Relaxed structures: Fm-3m KCl(100) on R3m GeTe(11-20)

4 cells of KCl(100) on 3 of GeTe(11-20), with [001] along [2-201]; the film is strained by +4.5% and −4.4% in the plane and +0.3% along its normal. The learned potential PET-MAD placed the film on the substrate, for up to three pairs of terminations. DFT then relaxed up to 6 Å on each side of the interface, with the rest of the substrate held and the rest of the film rigid, and the same atoms of each slab alone.

The interface (24 Cl, 33 Ge, 24 K and 33 Te atoms), relaxed in r2SCAN+rVV10:
114
Lattice="0.281 6.0019 0 -12.9585 0 0 0 0 53.76" pbc="T T F"
Te -8.854 2.761 6.92
Te -4.534 2.761 6.92
Te -0.215 2.761 6.92
Ge -8.939 0.068 7.189
Ge -4.619 0.068 7.189
Ge -0.3 0.068 7.189
Ge -10.879 2.937 8.8
Ge -6.559 2.937 8.8
Ge -2.24 2.937 8.8
Te -10.875 5.783 8.993
Te -6.555 5.783 8.993
Te -2.236 5.783 8.993
Te -8.817 2.795 11.186
Te -4.497 2.795 11.186
Te -0.178 2.795 11.186
Ge -8.726 0.078 11.265
Ge -4.406 0.078 11.265
Ge -0.087 0.078 11.265
Ge -10.677 2.988 13.25
Ge -6.358 2.988 13.25
Ge -2.038 2.988 13.25
Te -10.825 5.795 13.25
Te -6.506 5.795 13.25
Te -2.186 5.795 13.25
Te -8.806 2.794 15.338
Te -4.487 2.794 15.338
Te -0.167 2.794 15.338
Ge -8.377 5.989 15.338
Ge -4.057 5.989 15.338
Ge 0.262 5.989 15.338
Ge -10.677 2.988 17.426
Ge -6.358 2.988 17.426
Ge -2.038 2.988 17.426
Te -10.825 5.795 17.426
Te -6.506 5.795 17.426
Te -2.186 5.795 17.426
Te -8.806 2.794 19.515
Te -4.487 2.794 19.515
Te -0.167 2.794 19.515
Ge -8.377 5.989 19.515
Ge -4.057 5.989 19.515
Ge 0.262 5.989 19.515
Ge -10.677 2.988 21.603
Ge -6.358 2.988 21.603
Ge -2.038 2.988 21.603
Te -10.825 5.795 21.603
Te -6.506 5.795 21.603
Te -2.186 5.795 21.603
Ge -8.733 0.07 23.593
Ge -4.42 0.067 23.584
Ge -0.099 0.062 23.586
Te -8.836 2.779 23.689
Te -4.507 2.778 23.679
Te -0.197 2.771 23.695
Te -10.876 5.761 25.838
Te -6.579 5.792 25.882
Te -2.272 5.761 25.858
Ge -10.878 2.907 25.97
Ge -2.265 2.902 25.981
Ge -6.579 2.951 25.967
Ge -0.309 0.047 27.648
Ge -8.961 0.099 27.711
Ge -4.631 0.114 27.714
Te -4.577 2.762 27.842
Te -0.239 2.706 27.852
Te -8.85 2.763 27.853
K -10.191 4.25 31.15
Cl -6.921 4.381 31.112
Cl -10.354 1.238 31.15
Cl -3.805 1.234 31.204
K -7.062 1.373 31.178
K -3.682 4.252 31.2
K -0.6 1.366 31.294
Cl -0.454 4.381 31.265
K -10.318 1.293 34.295
Cl -7.078 1.33 34.282
K -3.839 1.291 34.322
Cl -10.167 4.293 34.281
K -6.937 4.331 34.28
Cl -3.706 4.292 34.303
K -0.451 4.331 34.341
Cl -0.598 1.331 34.35
Cl -10.319 1.309 37.427
K -7.079 1.309 37.427
Cl -3.84 1.309 37.427
K -0.6 1.309 37.427
K -10.178 4.31 37.427
Cl -6.939 4.31 37.427
K -3.699 4.31 37.427
Cl -0.46 4.31 37.427
K -10.319 1.309 40.557
Cl -7.079 1.309 40.557
K -3.84 1.309 40.557
Cl -0.6 1.309 40.557
Cl -10.178 4.31 40.557
K -6.939 4.31 40.557
Cl -3.699 4.31 40.557
K -0.46 4.31 40.557
Cl -10.326 1.31 43.685
K -7.066 1.317 43.688
Cl -3.846 1.31 43.685
K -0.587 1.317 43.688
K -10.165 4.318 43.688
Cl -6.946 4.311 43.685
K -3.686 4.318 43.688
Cl -0.466 4.311 43.685
K -10.316 1.309 46.795
Cl -7.078 1.308 46.812
K -3.837 1.309 46.795
Cl -0.598 1.308 46.812
Cl -10.177 4.309 46.812
K -6.936 4.31 46.795
Cl -3.697 4.309 46.812
K -0.457 4.31 46.795

The strained slab of Fm-3m KCl(100) alone (24 Cl and 24 K atoms), relaxed in r2SCAN+rVV10:
48
Lattice="0.281 6.0019 0 -12.9585 0 0 0 0 28.8" pbc="T T F"
Cl -10.321 1.313 6.591
K -7.083 1.314 6.619
Cl -3.844 1.319 6.588
K -0.606 1.322 6.617
K -10.175 4.314 6.613
Cl -6.941 4.317 6.586
K -3.696 4.319 6.61
Cl -0.464 4.324 6.585
K -10.31 1.301 9.706
Cl -7.075 1.308 9.714
K -3.836 1.31 9.706
Cl -0.598 1.313 9.711
Cl -10.175 4.304 9.708
K -6.928 4.31 9.706
Cl -3.695 4.309 9.707
K -0.448 4.316 9.702
Cl -10.323 1.305 12.83
K -7.083 1.305 12.83
Cl -3.843 1.305 12.83
K -0.604 1.305 12.83
K -10.182 4.306 12.83
Cl -6.943 4.306 12.83
K -3.703 4.306 12.83
Cl -0.463 4.306 12.83
K -10.323 1.305 15.96
Cl -7.083 1.305 15.96
K -3.843 1.305 15.96
Cl -0.604 1.305 15.96
Cl -10.182 4.306 15.96
K -6.943 4.306 15.96
Cl -3.703 4.306 15.96
K -0.463 4.306 15.96
Cl -10.329 1.307 19.088
K -7.07 1.313 19.091
Cl -3.85 1.307 19.088
K -0.591 1.313 19.091
K -10.169 4.314 19.091
Cl -6.949 4.308 19.088
K -3.69 4.314 19.091
Cl -0.47 4.308 19.088
K -10.32 1.306 22.198
Cl -7.082 1.304 22.215
K -3.841 1.306 22.198
Cl -0.602 1.304 22.215
Cl -10.181 4.305 22.215
K -6.94 4.307 22.198
Cl -3.701 4.305 22.215
K -0.461 4.307 22.198
